Relaxed structures: Pm-3m SrHg(100) on P-31m CdAs2O6(10-10)

8 cells of SrHg(100) on 5 of CdAs2O6(10-10), with [01-1] along [2-423]; the film is strained by −2.4% and −3.0% in the plane and +2.5% along its normal. The learned potential PET-MAD placed the film on the substrate, for up to three pairs of terminations. DFT then relaxed up to 6 Å on each side of the interface, with the rest of the substrate held and the rest of the film rigid, and the same atoms of each slab alone.

The strained slab of Pm-3m SrHg(100) alone (24 Hg and 24 Sr atoms), relaxed in r2SCAN+rVV10:
48
Lattice="-9.6884 4.8772 0 -4.8442 -9.7544 0 0 0 23.04" pbc="T T F"
Sr -5.204 -6.803 6.575
Sr -10.046 -4.363 6.578
Sr -6.413 -3.144 6.577
Sr -2.78 -1.923 6.578
Sr -11.258 -0.705 6.578
Sr -7.625 0.513 6.579
Sr -3.993 1.734 6.58
Sr -8.835 4.17 6.576
Hg -7.624 -5.582 8.458
Hg -3.992 -4.363 8.458
Hg -12.47 -3.144 8.457
Hg -8.836 -1.925 8.46
Hg -5.203 -0.706 8.46
Hg -1.569 0.514 8.458
Hg -10.047 1.734 8.459
Hg -6.415 2.953 8.459
Sr -5.202 -6.802 10.486
Sr -10.048 -4.363 10.486
Sr -6.414 -3.145 10.487
Sr -2.781 -1.925 10.486
Sr -11.258 -0.706 10.486
Sr -7.625 0.514 10.488
Sr -3.991 1.733 10.486
Sr -8.836 4.172 10.487
Hg -7.625 -5.582 12.546
Hg -3.992 -4.363 12.546
Hg -12.47 -3.144 12.546
Hg -8.837 -1.924 12.546
Hg -5.203 -0.705 12.546
Hg -1.57 0.514 12.546
Hg -10.048 1.734 12.546
Hg -6.415 2.953 12.546
Sr -5.208 -6.81 14.533
Sr -10.052 -4.372 14.533
Sr -6.419 -3.152 14.533
Sr -2.786 -1.933 14.533
Sr -11.264 -0.714 14.533
Sr -7.63 0.505 14.533
Sr -3.997 1.725 14.533
Sr -8.841 4.163 14.533
Hg -7.632 -5.591 16.508
Hg -3.998 -4.372 16.508
Hg -12.476 -3.152 16.508
Hg -8.843 -1.933 16.508
Hg -5.21 -0.714 16.508
Hg -1.576 0.506 16.508
Hg -10.054 1.725 16.508
Hg -6.421 2.944 16.508
